Relaxed structures from a DFT study of an O vacancy near the interface of HfO2 on GaN(0001)

They can include metastable forms and reference structures, such as a clean host or a free molecule. Learned potentials proposed many of the starting structures, and made any amorphous part.

A periodic cell (Ga75H4Hf36N75O72), relaxed in r2SCAN:
262
Lattice="11.4785 0 0 -0.4415 11.47 0 0.3635 -0.1144 23.3649" pbc="T T T"
N 6.716 0.443 0.049
N 8.942 2.614 0.034
N 5.768 3.41 0.036
N 0.579 1.618 0.129
N 2.557 4.004 0.085
N 10.966 4.734 0.109
N 4.87 6.412 0.11
N 10.256 7.88 0.061
N 0.999 10.266 0.087
N 8.005 5.653 0.244
N 1.825 7.037 0.166
N 7.009 8.655 0.188
N 4.155 9.364 0.19
N 3.666 0.997 0.348
N 9.328 10.944 0.295
Ga 4.365 4.592 0.723
Ga 0.542 8.448 0.713
Ga 8.828 9.091 0.716
Ga 8.48 0.861 0.775
Ga 10.725 2.924 0.803
Ga 7.54 3.805 0.767
Ga 1.237 5.267 0.812
Ga 9.829 6.121 0.813
Ga 5.843 10.104 0.841
Ga 2.793 10.616 0.773
Ga 5.392 1.652 0.852
Ga 2.241 2.218 0.89
Ga 6.636 6.874 0.943
Ga 3.542 7.628 0.922
Ga -0.338 11.417 0.955
N 8.456 0.777 2.735
N 7.562 3.83 2.732
N 4.43 4.592 2.709
N 0.497 8.41 2.702
N 8.873 9.151 2.709
N 5.37 1.56 2.784
N 2.257 2.275 2.817
N 10.663 3.016 2.768
N 1.339 5.329 2.76
N 9.764 6.116 2.763
N 6.653 6.873 2.841
N 3.564 7.641 2.832
N 5.813 9.993 2.785
N 2.718 10.683 2.752
N -0.385 11.434 2.853
Ga 6.7 0.291 3.428
Ga 3.6 0.998 3.406
Ga 8.886 2.55 3.407
Ga 5.786 3.352 3.394
Ga 2.683 4.075 3.407
Ga 11.064 4.814 3.417
Ga 8.008 5.601 3.43
Ga 4.879 6.349 3.436
Ga 1.776 7.12 3.409
Ga 10.207 7.907 3.388
Ga 7.122 8.684 3.414
Ga 4.046 9.44 3.419
Ga 0.964 10.157 3.425
Ga 9.3 10.927 3.405
Ga 0.49 1.762 3.458
N 5.788 3.325 5.35
N 6.683 0.252 5.373
N 3.586 1.003 5.358
N 0.479 1.77 5.397
N 8.876 2.54 5.371
N 2.686 4.077 5.363
N 11.066 4.829 5.378
N 7.991 5.605 5.382
N 4.895 6.368 5.38
N 1.79 7.123 5.37
N 10.191 7.896 5.358
N 7.113 8.664 5.373
N 4.032 9.42 5.373
N 0.931 10.169 5.38
N 9.306 10.935 5.364
Ga 11.513 -0.023 6.003
Ga 8.446 0.75 6.016
Ga 5.355 1.529 5.976
Ga 2.255 2.282 5.984
Ga 10.637 3.051 6.033
Ga 7.555 3.82 6.011
Ga 4.455 4.586 5.993
Ga 1.352 5.341 6.017
Ga 9.754 6.117 6.026
Ga 6.663 6.886 6.019
Ga 3.56 7.639 6.003
Ga 0.466 8.39 6.027
Ga 8.871 9.161 6.039
Ga 5.794 9.934 6.016
Ga 2.699 10.687 5.998
N 5.358 1.517 7.926
N 2.252 2.281 7.936
N 4.461 4.591 7.94
N 11.505 -0.011 7.965
N 8.442 0.732 7.978
N 10.641 3.049 8.01
N 7.555 3.816 7.979
N 1.345 5.336 7.993
N 9.735 6.112 7.999
N 6.651 6.894 7.99
N 3.55 7.637 7.973
N 0.444 8.384 7.996
N 8.86 9.162 8.014
N 5.781 9.927 7.979
N 2.684 10.684 7.952
Ga 3.589 1.008 8.527
Ga 6.667 0.241 8.59
Ga 0.503 1.758 8.597
Ga 8.869 2.512 8.59
Ga 5.769 3.302 8.551
Ga 2.706 4.062 8.551
Ga 7.966 5.616 8.623
Ga 4.883 6.37 8.597
Ga 1.787 7.125 8.608
Ga 4.013 9.419 8.592
Ga 0.905 10.181 8.569
Ga 11.048 4.849 8.651
Ga 10.156 7.88 8.686
Ga 7.097 8.67 8.671
Ga 9.322 10.935 8.657
N 3.609 1.009 10.46
N 5.766 3.299 10.5
N 2.759 4.049 10.503
N 0.898 10.178 10.514
N 6.669 0.244 10.557
N 0.539 1.751 10.597
N 8.87 2.478 10.579
N 7.91 5.613 10.606
N 4.858 6.383 10.576
N 1.768 7.109 10.611
N 4 9.426 10.568
N 9.337 10.937 10.643
N 11.031 4.857 10.682
N 10.13 7.863 10.679
N 7.072 8.693 10.669
Ga 7.526 3.778 11.035
Ga 5.348 1.528 11.144
Ga 2.34 2.276 11.092
Ga 10.651 3.024 11.082
Ga 1.398 5.263 11.104
Ga 0.429 8.425 11.137
Ga 2.664 10.722 11.061
Ga 8.413 0.683 11.204
Ga 4.509 4.589 11.175
Ga 6.595 6.921 11.232
Ga 3.534 7.656 11.165
Ga 5.731 9.991 11.239
Ga 11.55 -0.04 11.256
Ga 9.628 6.107 11.4
Ga 8.851 9.172 11.396
O 7.526 3.606 12.922
O 1.98 5.136 12.905
O 2.522 11.007 12.864
O 5.27 1.489 12.956
O 2.5 2.395 13.032
O 10.618 2.782 12.958
O 0.672 8.592 13.012
H 8.85 9.256 12.951
O 4.85 4.576 13.114
O 3.431 7.755 13.092
O 5.532 10.126 13.146
O 0.332 0.002 13.153
O 8.292 0.628 13.18
O 8.905 6.104 13.204
O 6.165 6.932 13.178
Hf 1.6 6.954 13.81
Hf 8.865 2.462 13.932
Hf 0.672 1.812 13.999
Hf 6.775 5.126 14.046
Hf 5.109 8.422 14.104
Hf 3.974 0.76 14.168
Hf 3.231 4.064 14.185
Hf 1.296 10.11 14.329
O 11.47 5.93 14.658
Hf 6.99 11.149 14.801
O 6.913 9.069 14.899
O 1.968 0.732 15.135
O 8.859 4.125 15.087
Hf 9.515 6.201 15.101
O 3.226 10.306 15.094
O 1.479 3.292 15.235
O 2.682 5.793 15.245
O 10.485 1.794 15.367
O 1.556 8.179 15.428
O 4.005 2.503 15.466
O 5.591 0.427 15.557
O 7.826 1.719 15.629
O 6.054 4.218 15.656
O 7.502 6.439 15.663
O -0.052 10.117 15.819
O 8.623 10.682 15.943
O 4.419 8.299 16.037
Hf 0.742 4.873 16.317
O 9.747 7.935 16.273
Hf 7.818 8.738 16.642
Hf 10.779 0.116 16.701
Hf 5.977 2.268 16.697
O 10.047 5.216 16.863
Hf 3.02 7.081 16.897
Hf 4.214 10.375 16.87
Hf 9.338 3.083 16.952
Hf 2.527 2.196 17.064
O 6.276 10.183 17.053
O 4.663 5.802 17.198
Hf 0.097 8.55 17.205
O 2.44 4.353 17.351
Hf 6.657 5.489 17.404
O 0.876 6.577 17.358
O 11.424 3.507 17.541
O 0.888 1.132 17.566
O 7.496 3.496 17.581
O 3.59 0.498 17.692
O 2.173 8.927 17.776
O 6.781 7.533 17.941
O 9.814 1.391 18.04
O 4.447 2.845 18.086
O 10.678 10.165 18.206
O 6.149 0.923 18.291
O 8.206 9.538 18.633
Hf 3.826 4.76 18.802
O 8.455 5.914 18.764
O 4.501 9.786 18.82
Hf 10.391 5.637 18.873
O 3.122 6.733 18.957
O 10.779 7.622 19.073
Hf 6.421 10.583 19.129
Hf 11.541 2.24 19.186
O 5.862 4.915 19.242
O 2.138 2.713 19.281
Hf 4.347 1.157 19.627
O 10.049 3.705 19.561
Hf 2.911 8.859 19.675
Hf 7.785 7.601 19.757
Hf 9.673 10.453 19.934
O 11.427 0.548 20.313
O 2.4 10.664 20.334
O 8.384 0.153 20.406
O 6.441 8.987 20.497
O 5.738 0.068 20.694
O 5.566 2.507 20.658
O 1.436 5.133 20.733
O 3.932 4.676 20.947
O 1.453 7.884 20.878
O 9.105 8.657 20.883
O 10.091 5.885 21.016
O 4.053 7.848 21.064
O 11.662 2.885 21.233
O 7.931 3.423 21.226
Hf 6.14 4.414 21.176
O 6.863 6.463 21.198
O 11.19 9.833 21.215
O 2.973 1.48 21.279
Hf 10.925 7.802 21.27
Hf 2.135 3.339 21.449
Hf 7.121 1.344 21.476
Hf 2.695 6.423 21.528
Hf 1.049 11.363 21.59
Hf 9.978 3.914 21.651
Hf 5.757 8.065 22.125
H 8.265 5.782 22.619
H 9.782 10.851 22.648
H 3.986 0.976 22.695

A periodic cell (Ga75H4Hf36N75O72), relaxed in r2SCAN:
262
Lattice="11.4785 0 0 -0.4415 11.47 0 0.3635 -0.1144 23.3649" pbc="T T T"
N 6.722 0.422 0.077
N 8.951 2.602 0.078
N 5.776 3.383 0.077
N 2.568 3.978 0.107
N 10.978 4.723 0.146
N 4.891 6.384 0.114
N 1.837 7.026 0.134
N 10.256 7.871 0.086
N 1.002 10.252 0.106
N 0.575 1.59 0.177
N 7.005 8.637 0.198
N 4.167 9.347 0.205
N 8.011 5.637 0.265
N 9.332 10.928 0.317
N 3.672 0.979 0.362
Ga 4.37 4.572 0.721
Ga 0.556 8.429 0.698
Ga 8.823 9.077 0.713
Ga 8.486 0.845 0.782
Ga 10.736 2.911 0.818
Ga 7.546 3.79 0.779
Ga 1.26 5.263 0.796
Ga 9.837 6.11 0.821
Ga 5.843 10.079 0.837
Ga 2.802 10.596 0.764
Ga 5.395 1.63 0.866
Ga 2.248 2.202 0.893
Ga 6.633 6.861 0.939
Ga 3.555 7.609 0.886
Ga -0.334 11.388 0.978
N 8.468 0.765 2.748
N 4.442 4.577 2.718
N 0.512 8.396 2.701
N 8.882 9.138 2.716
N 5.38 1.544 2.799
N 2.268 2.26 2.828
N 10.676 3.005 2.786
N 7.574 3.818 2.75
N 1.355 5.32 2.758
N 9.776 6.105 2.776
N 6.664 6.859 2.843
N 3.576 7.624 2.813
N 5.825 9.979 2.792
N 2.729 10.669 2.755
N -0.376 11.416 2.876
Ga 6.712 0.275 3.427
Ga 3.609 0.981 3.404
Ga 8.9 2.538 3.408
Ga 5.795 3.338 3.393
Ga 2.694 4.062 3.401
Ga 11.081 4.804 3.41
Ga 8.019 5.592 3.426
Ga 4.887 6.338 3.425
Ga 1.794 7.108 3.395
Ga 10.223 7.898 3.379
Ga 7.131 8.669 3.407
Ga 4.057 9.422 3.402
Ga 0.981 10.142 3.422
Ga 9.308 10.914 3.408
Ga 0.502 1.749 3.46
N 5.802 3.314 5.348
N 6.699 0.243 5.371
N 3.599 0.993 5.356
N 0.492 1.764 5.4
N 8.894 2.531 5.372
N 2.7 4.068 5.36
N 11.084 4.821 5.374
N 8.007 5.597 5.377
N 4.907 6.359 5.372
N 1.808 7.115 5.358
N 10.211 7.89 5.352
N 7.128 8.653 5.365
N 4.045 9.409 5.36
N 0.95 10.162 5.377
N 9.32 10.931 5.364
Ga 8.459 0.744 6.016
Ga 5.369 1.517 5.97
Ga 2.271 2.271 5.979
Ga 10.653 3.044 6.033
Ga 7.571 3.811 5.998
Ga 4.47 4.576 5.988
Ga 1.37 5.335 6.004
Ga 9.773 6.11 6.011
Ga 6.676 6.876 6.006
Ga 3.576 7.633 5.994
Ga 0.489 8.384 6.014
Ga 8.887 9.155 6.022
Ga 5.806 9.924 6.003
Ga 2.719 10.678 5.996
Ga 11.089 11.439 5.997
N 5.376 1.503 7.912
N 2.269 2.271 7.924
N 4.479 4.577 7.93
N 2.711 10.68 7.945
N 11.527 -0.013 7.951
N 8.459 0.733 7.971
N 10.658 3.048 8.007
N 7.577 3.808 7.952
N 1.368 5.337 7.971
N 9.762 6.109 7.976
N 6.67 6.883 7.967
N 3.57 7.632 7.955
N 0.478 8.386 7.972
N 8.883 9.163 7.982
N 5.796 9.917 7.956
Ga 3.61 1.006 8.536
Ga 5.799 3.284 8.537
Ga 2.717 4.051 8.538
Ga 6.683 0.226 8.587
Ga 0.522 1.754 8.597
Ga 8.878 2.514 8.597
Ga 11.079 4.849 8.632
Ga 7.989 5.603 8.598
Ga 4.898 6.363 8.584
Ga 1.811 7.124 8.602
Ga 10.187 7.889 8.643
Ga 7.119 8.666 8.643
Ga 4.036 9.411 8.597
Ga 0.933 10.185 8.561
Ga 9.343 10.935 8.642
N 6.687 0.219 10.535
N 3.63 1.013 10.462
N 5.798 3.272 10.466
N 2.745 4.039 10.473
N 4.87 6.366 10.543
N 0.927 10.198 10.497
N 0.553 1.765 10.575
N 8.872 2.497 10.576
N 11.077 4.859 10.639
N 7.958 5.603 10.555
N 1.79 7.117 10.586
N 10.178 7.891 10.601
N 7.107 8.685 10.603
N 4.022 9.413 10.56
N 9.364 10.942 10.609
Ga 2.356 2.273 11.131
Ga 10.661 3.031 11.079
Ga 7.523 3.803 11.088
Ga 4.505 4.549 11.101
Ga 1.437 5.276 11.115
Ga 0.462 8.448 11.118
Ga 2.697 10.721 11.076
Ga 8.43 0.677 11.18
Ga 5.38 1.509 11.157
Ga 6.64 6.906 11.172
Ga 3.559 7.646 11.191
Ga 11.569 -0.024 11.252
Ga 9.691 6.133 11.295
Ga 5.766 9.957 11.26
Ga 8.873 9.166 11.355
O 10.586 2.786 12.931
O 4.746 4.369 12.944
O 1.967 5.218 12.926
H 8.863 9.255 12.904
O 2.513 11.012 12.864
O 5.335 1.349 12.963
O 2.491 2.4 13.035
O 7.453 3.717 12.961
O 6.265 6.932 13.018
O 0.651 8.611 12.99
O 0.331 0.046 13.125
O 8.31 0.612 13.108
O 9.277 6.281 13.073
O 3.407 7.78 13.096
O 5.629 9.986 13.127
Hf 8.775 2.513 13.872
Hf 1.535 7.004 13.874
Hf 0.655 1.877 14.005
Hf 3.936 0.795 14.176
Hf 6.336 5.189 14.153
Hf 5.116 8.2 14.182
Hf 3.258 4.214 14.278
Hf 1.252 10.162 14.337
O 11.448 5.974 14.712
Hf 6.931 11.12 14.673
Hf 9.428 6.171 15.007
O 6.858 9.042 14.959
O 1.905 0.762 15.141
O 9.061 4.081 15.065
O 3.137 10.386 15.139
O 1.447 3.345 15.246
O 10.479 1.784 15.371
O 2.52 5.868 15.355
O 7.762 1.721 15.517
O 3.976 2.509 15.454
O 1.483 8.244 15.465
O 5.579 0.39 15.558
O 7.424 6.325 15.579
O 6.016 4.123 15.822
O -0.125 10.137 15.803
O 8.567 10.728 15.907
O 4.331 8.343 16.111
O 9.703 7.934 16.231
Hf 0.706 4.932 16.334
Hf 10.743 0.156 16.692
Hf 6.012 2.232 16.712
Hf 7.843 8.824 16.657
Hf 9.385 3.113 16.902
O 9.987 5.277 16.881
Hf 4.2 10.373 16.869
Hf 2.995 7.094 16.982
Hf 2.532 2.208 17.05
O 6.245 10.16 17.131
Hf 0.02 8.563 17.175
O 4.665 5.857 17.304
O 2.438 4.354 17.358
Hf 6.689 5.455 17.439
O 0.797 6.596 17.47
O 0.863 1.197 17.563
O 7.559 3.442 17.587
O 11.378 3.606 17.628
O 3.564 0.498 17.705
O 2.109 8.91 17.83
O 6.904 7.502 17.917
O 9.818 1.412 18.05
O 4.425 2.815 18.107
O 10.677 10.178 18.209
O 6.139 0.923 18.353
O 8.222 9.569 18.659
Hf 3.833 4.728 18.802
O 8.413 5.79 18.841
Hf 10.379 5.591 18.872
O 4.451 9.835 18.858
O 3.08 6.714 19.059
O 10.5 7.62 19.106
Hf 11.532 2.254 19.207
Hf 6.406 10.569 19.158
O 2.126 2.742 19.324
O 5.869 4.833 19.253
Hf 4.337 1.124 19.631
O 10.057 3.696 19.652
Hf 7.909 7.583 19.728
Hf 2.869 8.913 19.698
Hf 9.669 10.472 19.949
O 11.418 0.561 20.327
O 2.369 10.713 20.348
O 8.378 0.162 20.433
O 6.458 8.927 20.447
O 5.727 0.047 20.742
O 5.544 2.494 20.701
O 1.354 5.131 20.751
O 1.376 7.902 20.843
O 3.902 4.699 20.955
O 9.065 8.731 20.983
O 10.051 5.893 21.078
O 4.016 7.914 21.111
Hf 6.152 4.399 21.172
O 6.885 6.456 21.178
O 11.185 9.852 21.239
O 2.96 1.484 21.322
O 11.675 2.858 21.296
O 7.927 3.411 21.273
Hf 10.865 7.815 21.285
Hf 2.139 3.346 21.434
Hf 2.648 6.437 21.433
Hf 7.104 1.331 21.494
Hf 1.463 -0.071 21.615
Hf 9.986 3.919 21.684
Hf 5.781 8.028 22.064
H 8.275 5.759 22.638
H 3.989 0.969 22.708
H 9.796 10.823 22.67

A periodic cell (Ga75H4Hf36N75O72, charge +1, net moment 1 μB), relaxed in r2SCAN:
262
Lattice="11.4785 0 0 -0.4415 11.47 0 0.3635 -0.1144 23.3649" pbc="T T T"
N 6.719 0.432 0.073
N 8.946 2.611 0.073
N 5.771 3.402 0.071
N 2.564 3.995 0.105
N 10.972 4.729 0.14
N 4.878 6.404 0.13
N 10.257 7.875 0.077
N 1.001 10.26 0.106
N 0.577 1.612 0.168
N 1.833 7.034 0.165
N 7.009 8.65 0.202
N 4.161 9.358 0.208
N 8.006 5.648 0.265
N 9.332 10.939 0.313
N 3.668 0.993 0.363
Ga 4.367 4.587 0.729
Ga 0.547 8.44 0.708
Ga 8.83 9.085 0.714
Ga 8.484 0.855 0.785
Ga 10.731 2.921 0.82
Ga 7.542 3.801 0.78
Ga 1.249 5.266 0.811
Ga 9.833 6.118 0.821
Ga 5.844 10.094 0.845
Ga 2.798 10.611 0.773
Ga 5.393 1.645 0.862
Ga 2.245 2.215 0.9
Ga 6.635 6.871 0.947
Ga 3.549 7.623 0.915
Ga -0.334 11.408 0.97
N 8.462 0.774 2.749
N 4.436 4.588 2.724
N 0.505 8.405 2.708
N 8.879 9.148 2.717
N 5.375 1.555 2.797
N 2.263 2.271 2.833
N 10.668 3.014 2.788
N 7.568 3.827 2.75
N 1.347 5.327 2.769
N 9.77 6.113 2.777
N 6.659 6.869 2.849
N 3.569 7.637 2.833
N 5.819 9.989 2.796
N 2.724 10.68 2.76
N -0.38 11.429 2.871
Ga 6.705 0.287 3.43
Ga 3.605 0.993 3.408
Ga 8.893 2.546 3.412
Ga 5.79 3.347 3.396
Ga 2.688 4.072 3.409
Ga 11.073 4.812 3.417
Ga 8.013 5.599 3.43
Ga 4.883 6.347 3.433
Ga 1.784 7.116 3.404
Ga 10.216 7.906 3.384
Ga 7.128 8.68 3.411
Ga 4.051 9.435 3.413
Ga 0.973 10.153 3.424
Ga 9.305 10.924 3.408
Ga 0.496 1.759 3.462
N 6.69 0.253 5.376
N 3.593 1.002 5.362
N 0.484 1.771 5.404
N 8.884 2.539 5.377
N 5.794 3.322 5.353
N 2.693 4.076 5.367
N 11.075 4.827 5.381
N 7.999 5.603 5.383
N 4.901 6.367 5.379
N 1.799 7.121 5.368
N 10.201 7.897 5.356
N 7.121 8.663 5.37
N 4.038 9.419 5.369
N 0.941 10.17 5.381
N 9.312 10.938 5.366
Ga 11.522 -0.024 5.998
Ga 8.451 0.75 6.018
Ga 5.361 1.527 5.977
Ga 2.262 2.279 5.982
Ga 10.643 3.05 6.034
Ga 7.561 3.817 6.005
Ga 4.464 4.584 5.99
Ga 1.361 5.341 6.01
Ga 9.764 6.118 6.013
Ga 6.67 6.885 6.008
Ga 3.568 7.641 5.996
Ga 0.479 8.391 6.017
Ga 8.88 9.162 6.026
Ga 5.799 9.934 6.007
Ga 2.71 10.686 5.997
N 5.366 1.515 7.924
N 2.258 2.279 7.931
N 4.471 4.586 7.933
N 2.7 10.685 7.948
N 11.515 -0.01 7.956
N 8.448 0.737 7.976
N 10.645 3.051 8.011
N 7.563 3.813 7.966
N 1.357 5.338 7.982
N 9.751 6.115 7.98
N 6.663 6.892 7.973
N 3.561 7.638 7.96
N 0.465 8.388 7.979
N 8.875 9.167 7.99
N 5.787 9.928 7.963
Ga 3.598 1.01 8.532
Ga 2.715 4.058 8.541
Ga 6.672 0.236 8.592
Ga 0.509 1.758 8.593
Ga 8.867 2.516 8.597
Ga 5.782 3.297 8.551
Ga 11.062 4.853 8.631
Ga 7.979 5.611 8.598
Ga 4.891 6.37 8.581
Ga 1.801 7.127 8.6
Ga 7.11 8.677 8.644
Ga 4.027 9.418 8.595
Ga 0.921 10.187 8.56
Ga 9.331 10.94 8.646
Ga 10.176 7.89 8.653
N 6.671 0.233 10.548
N 3.612 1.014 10.46
N 5.775 3.293 10.493
N 2.752 4.045 10.484
N 4.868 6.376 10.543
N 0.914 10.193 10.498
N 0.537 1.765 10.578
N 8.858 2.495 10.581
N 11.053 4.858 10.642
N 7.944 5.608 10.559
N 1.783 7.113 10.588
N 10.164 7.884 10.621
N 7.095 8.7 10.611
N 4.012 9.42 10.562
N 9.347 10.946 10.617
Ga 2.338 2.276 11.105
Ga 10.647 3.031 11.081
Ga 7.518 3.803 11.072
Ga 4.502 4.58 11.141
Ga 1.414 5.271 11.092
Ga 0.454 8.441 11.118
Ga 2.681 10.723 11.07
Ga 11.556 -0.031 11.244
Ga 8.415 0.681 11.196
Ga 5.357 1.519 11.155
Ga 6.633 6.918 11.159
Ga 3.554 7.649 11.175
Ga 9.669 6.128 11.317
Ga 5.751 9.97 11.257
Ga 8.864 9.17 11.363
O 10.579 2.777 12.937
O 1.916 5.162 12.901
H 8.861 9.248 12.913
O 2.513 11.003 12.862
O 5.279 1.426 12.96
O 2.46 2.405 13.023
O 7.467 3.706 12.954
O 4.741 4.524 13.04
O 6.288 6.948 13.02
O 0.678 8.577 12.988
O 0.319 0.01 13.122
O 8.285 0.622 13.137
O 9.206 6.218 13.106
O 3.452 7.725 13.086
O 5.596 10.025 13.139
Hf 1.591 6.969 13.849
Hf 8.79 2.501 13.897
Hf 0.623 1.822 14.008
Hf 6.507 5.195 14.122
Hf 5.158 8.258 14.143
Hf 3.944 0.763 14.185
Hf 3.172 4.081 14.21
Hf 1.269 10.123 14.332
O 0.011 5.953 14.706
Hf 6.961 11.124 14.742
O 6.911 9.039 14.929
Hf 9.495 6.176 15.04
O 1.916 0.739 15.126
O 8.997 4.093 15.085
O 3.159 10.351 15.127
O 1.427 3.311 15.229
O 2.642 5.801 15.276
O 10.471 1.766 15.366
O 1.539 8.205 15.439
O 3.959 2.496 15.452
O 5.58 0.402 15.554
O 7.788 1.715 15.565
O 7.486 6.354 15.605
O 6.006 4.149 15.743
O -0.085 10.112 15.814
O 8.6 10.701 15.926
O 4.378 8.327 16.072
Hf 0.726 4.895 16.343
O 9.735 7.923 16.253
Hf 10.765 0.121 16.707
Hf 5.992 2.244 16.71
Hf 7.851 8.78 16.655
Hf 9.369 3.087 16.924
O 10.038 5.255 16.883
Hf 3.02 7.078 16.932
Hf 4.204 10.351 16.867
Hf 2.528 2.187 17.072
O 6.264 10.174 17.081
Hf 0.073 8.541 17.194
O 4.665 5.82 17.254
O 2.441 4.335 17.352
Hf 6.669 5.465 17.418
O 0.885 6.59 17.391
O 0.876 1.15 17.575
O 7.53 3.469 17.572
O 11.396 3.538 17.588
O 3.582 0.492 17.704
O 2.159 8.919 17.796
O 6.843 7.51 17.917
O 9.815 1.389 18.047
O 4.434 2.82 18.1
O 10.677 10.155 18.212
O 6.156 0.925 18.332
O 8.212 9.546 18.648
Hf 3.827 4.737 18.805
O 8.424 5.847 18.815
O 4.485 9.805 18.841
Hf 10.366 5.6 18.886
O 3.107 6.717 19.008
O 10.7 7.598 19.086
Hf 6.416 10.577 19.135
Hf 11.532 2.237 19.206
O 5.868 4.863 19.246
O 2.124 2.731 19.312
Hf 4.344 1.124 19.636
O 10.046 3.686 19.617
Hf 2.9 8.87 19.683
Hf 7.817 7.589 19.75
Hf 9.674 10.451 19.945
O 11.427 0.542 20.325
O 2.389 10.676 20.34
O 8.385 0.147 20.426
O 6.445 8.959 20.481
O 5.735 0.046 20.722
O 5.553 2.489 20.689
O 1.394 5.132 20.768
O 1.43 7.893 20.876
O 9.092 8.668 20.914
O 3.92 4.681 20.955
O 10.065 5.878 21.058
O 4.042 7.871 21.092
Hf 6.144 4.393 21.171
O 6.859 6.457 21.198
O 11.184 9.83 21.237
O 2.965 1.472 21.302
O 11.665 2.864 21.272
O 7.927 3.404 21.259
Hf 10.906 7.793 21.268
Hf 2.134 3.336 21.446
Hf 7.115 1.324 21.486
Hf 2.678 6.425 21.499
Hf 1.484 -0.106 21.599
Hf 9.979 3.908 21.674
Hf 5.766 8.048 22.104
H 8.269 5.77 22.639
H 3.983 0.978 22.709
H 9.793 10.844 22.666
